Relaxed structures: Ca0.5Pb0.5TiO3/NaSbO3 on LaAlO3(001)

Each layer is strained to the substrate's lattice, and an alloy is one ordered cell. In a superlattice, the layers' middles were held while the interfaces relaxed.

Bulk Ca0.5Pb0.5TiO3, strained in its (001) plane, started from a⁻a⁻c⁻ tilts (Ca0.5Pb0.5TiO3), relaxed in r2SCAN:
{"group": "P2/c", "cell": {"a": 5.363, "b": 5.363, "c": 7.97, "beta": 90.08}, "sites": [["Ca", "2f", 0.5, 0.4968, 0.25], ["O", "2e", 0, 0.4921, 0.25], ["O", "2f", 0.5, 0.0115, 0.25], ["O", "4g", 0.2081, 0.2081, 0.5036], ["O", "4g", 0.3022, 0.3022, 0.9957], ["Pb", "2e", 0, 0.0012, 0.25], ["Ti", "2c", 0, 0.5, 0], ["Ti", "2d", 0.5, 0, 0]]}

A superlattice of the two layers (5 Ca, 13 Na, 72 O, 6 Pb, 13 Sb and 11 Ti atoms), relaxed in r2SCAN:
120
Lattice="5.363 0 0 0 5.363 0 0 0 46.9323" pbc="T T T"
O 4.212 3.854 0.198
O 3.756 1.095 0.333
Pb 5.343 2.574 2.02
O 2.45 2.822 1.972
O 0.282 5.325 2.021
Ca 2.699 5.215 2.062
O 3.785 1.121 3.771
O 4.174 3.869 3.911
Ti 0.06 5.32 3.933
Ti 2.702 2.62 4.025
O 1.146 1.551 4.052
O 1.585 4.265 4.214
Ca 2.771 0.033 5.976
O 5.154 0.13 5.98
O 2.831 2.493 5.962
Pb 0.04 2.694 5.975
O 1.585 4.266 7.721
Ti 0 0 7.946
O 1.148 1.533 7.946
Ti 2.682 2.682 7.946
O 4.215 3.83 7.946
O 3.778 1.097 8.171
Pb 5.33 2.648 9.933
O 2.546 2.883 9.933
O 0.202 5.227 9.933
Ca 2.619 5.301 9.933
O 3.778 1.097 11.694
Ti 0 0 11.919
O 1.148 1.533 11.919
Ti 2.682 2.682 11.919
O 4.215 3.83 11.919
O 1.585 4.266 12.144
Ca 2.744 0.062 13.906
O 5.161 0.136 13.906
O 2.817 2.48 13.906
Pb 0.033 2.715 13.906
O 1.573 4.277 15.653
O 1.119 1.561 15.843
Ti 2.701 2.64 15.882
O 4.184 3.858 15.916
Ti 0.039 5.342 15.873
O 3.762 1.105 16.106
Pb 5.352 2.612 17.849
O 2.493 2.842 17.851
Ca 2.682 5.24 17.87
O 0.233 5.288 17.852
O 3.822 1.178 19.562
O 4.115 3.912 19.726
Ti 2.695 2.652 19.809
Ti 0.021 5.337 19.813
O 1.155 1.508 19.885
O 1.48 4.197 20
Na 2.706 0.058 21.606
Pb 0.022 2.727 21.674
O 2.882 2.524 21.848
O 5.066 0.083 21.855
O 1.658 4.334 23.463
O 1.032 1.655 23.672
Sb 0.008 0 23.807
Sb 2.684 2.679 23.813
O 4.323 3.735 24.071
O 3.753 1.076 24.152
O 0.442 0.067 25.739
Na 5.349 2.479 25.741
O 2.263 2.852 25.74
Na 2.705 5.177 25.733
O 3.746 1.068 27.315
O 4.316 3.741 27.336
Sb 2.691 2.686 27.661
Sb 0.003 5.359 27.66
O 1.065 1.614 27.974
O 1.625 4.293 28.014
Na 2.651 0.214 29.583
O 3.146 2.548 29.581
Na 0.038 2.89 29.572
O 4.902 5.242 29.579
O 1.06 1.614 31.158
O 1.622 4.295 31.158
Sb 0 0 31.498
Sb 2.682 2.682 31.498
O 3.741 1.068 31.838
O 4.303 3.749 31.838
O 0.457 0.125 33.427
Na 5.33 2.472 33.427
O 2.224 2.807 33.427
Na 2.715 5.154 33.427
O 3.741 1.068 35.017
O 4.303 3.749 35.017
Sb 0 0 35.357
Sb 2.682 2.682 35.357
O 1.06 1.614 35.697
O 1.622 4.295 35.697
Na 2.648 0.209 37.286
O 3.139 2.556 37.286
Na 0.033 2.891 37.286
O 4.906 5.238 37.286
O 1.06 1.613 38.869
O 1.619 4.294 38.864
Sb 0 0 39.209
Sb 2.68 2.683 39.209
O 3.743 1.071 39.552
O 4.301 3.752 39.553
O 0.462 0.12 41.133
Na 5.323 2.473 41.142
O 2.217 2.817 41.13
Na 2.716 5.152 41.133
O 3.736 1.067 42.713
O 4.3 3.747 42.742
Sb 0.001 0.002 43.055
Sb 2.672 2.676 43.052
O 1.041 1.633 43.381
O 1.627 4.302 43.412
O 3.098 2.54 44.98
Na 0.02 2.866 45.033
O 4.989 5.304 44.988
Na 2.67 0.148 45.06
O 1.065 1.59 46.729
O 1.563 4.284 46.728
Ti 5.351 5.36 46.823
Sb 2.673 2.681 46.9
